Relaxed crystal structures

Y2CuGe (Amm2), relaxed in r2SCAN:
{"group": "Amm2", "cell": {"a": 4.126, "b": 4.073, "c": 10.747}, "sites": [["Y", "2a", 0, 0, 0], ["Y", "2b", 0.5, 0, 0.2764], ["Cu", "2a", 0, 0, 0.7108], ["Ge", "2b", 0.5, 0, 0.5635]]}

Ca2CuAg (Amm2), relaxed in r2SCAN:
{"group": "Amm2", "cell": {"a": 4.427, "b": 4.153, "c": 10.998}, "sites": [["Ca", "2a", 0, 0, 0], ["Ca", "2b", 0.5, 0, 0.2842], ["Cu", "2a", 0, 0, 0.7085], ["Ag", "2b", 0.5, 0, 0.5769]]}

Ca2CuAg (Amm2), relaxed in PBEsol:
{"group": "Amm2", "cell": {"a": 4.397, "b": 4.069, "c": 10.904}, "sites": [["Ca", "2a", 0, 0, 0], ["Ca", "2b", 0.5, 0, 0.2844], ["Cu", "2a", 0, 0, 0.7092], ["Ag", "2b", 0.5, 0, 0.5761]]}

Y2AlGe (Amm2), relaxed in r2SCAN:
{"group": "Amm2", "cell": {"a": 4.011, "b": 4.344, "c": 10.932}, "sites": [["Y", "2a", 0, 0, 0], ["Y", "2b", 0.5, 0, 0.2834], ["Al", "2a", 0, 0, 0.7142], ["Ge", "2b", 0.5, 0, 0.5652]]}

Ca2CuGe (Amm2), relaxed in r2SCAN:
{"group": "Amm2", "cell": {"a": 4.327, "b": 4.532, "c": 10.02}, "sites": [["Ca", "2a", 0, 0, 0], ["Ca", "2b", 0.5, 0, 0.2864], ["Cu", "2a", 0, 0, 0.6925], ["Ge", "2b", 0.5, 0, 0.5911]]}
